Relaxed point defects in BiSeI (Pnma)

Each is one defect in a periodic cell, named by the atoms that it adds and removes. Nearby atoms may have rearranged, and its site needn't be the most stable one. Unless it was free, the lattice is the bulk crystal's, which may come from another functional.

One Se vacancy (Bi24I24Se23), relaxed in r2SCAN+rVV10:
71
Lattice="-8.7945 0 10.6635 0 0 -21.3269 17.589 -12.6774 -10.6635" pbc="T T T"
Bi 14.309 -11.61 -28.04
Bi 12.098 -9.555 -25.292
I 8.91 -7.351 -24.819
I 13.311 -11.611 -23.188
Se 10.252 -9.458 -21.886
Se 7.296 -7.389 -20.782
Bi 9.886 -11.589 -20.022
Bi 9.901 -7.371 -19.961
Bi 1.096 -3.124 -20.003
I 12.989 -9.463 -19.497
I 4.25 -5.237 -19.447
I -0.077 -1 -17.855
I 8.749 -9.534 -17.82
Bi 5.523 -7.36 -17.366
Bi 13.7 -11.446 -17.104
Se 2.916 -7.417 -16.547
Se 2.865 -3.183 -16.443
Se 5.893 -9.495 -15.483
Se 5.839 -5.244 -15.459
Se -2.921 -1.042 -15.489
Bi 12.159 -9.696 -14.893
Bi 3.237 -5.399 -14.658
I 8.992 -11.626 -14.188
I 8.953 -7.362 -14.176
I 0.105 -3.164 -14.132
I 13.296 -11.585 -12.547
I 4.53 -7.385 -12.51
I -4.272 -3.137 -12.547
Bi 7.724 -9.51 -12.068
Bi -1.163 -5.273 -12.004
Bi -1.122 -1.02 -12.043
Se 10.301 -9.505 -11.202
Se 1.434 -5.253 -11.166
Se -7.336 -1.032 -11.245
Se 7.282 -11.583 -10.157
Se 7.333 -7.388 -10.186
Se -1.534 -3.122 -10.142
Bi 9.861 -11.585 -9.279
Bi 9.922 -7.389 -9.326
Bi 1.042 -3.127 -9.256
I 4.271 -5.252 -8.852
I 13.064 -9.462 -8.809
I -4.696 -1.023 -8.734
I 8.705 -9.44 -7.229
I -0.169 -5.273 -7.177
I -0.19 -1.022 -7.19
Bi 5.531 -7.336 -6.765
Bi -3.36 -3.098 -6.683
Se 11.714 -11.612 -5.877
Se 2.944 -7.408 -5.908
Se 2.904 -3.184 -5.866
Se 5.978 -9.435 -4.83
Se 5.89 -5.276 -4.844
Se -3.045 -0.964 -4.789
Bi 3.315 -5.37 -3.947
Bi -5.514 -1.264 -3.737
I 8.921 -11.578 -3.502
I 0.075 -3.116 -3.537
I 4.544 -7.321 -1.826
I -4.374 -3.154 -1.776
Bi 7.657 -9.468 -1.381
Bi -1.065 -5.284 -1.412
Bi -1.126 -1.024 -1.409
Se 1.502 -5.24 -0.561
Se -7.341 -1.038 -0.507
Se 7.289 -11.587 0.498
Se -1.501 -3.139 0.477
I -4.546 -1.019 1.838
I -0.136 -5.253 3.434
Bi -3.313 -3.148 3.945
Bi -5.522 -1.089 6.667
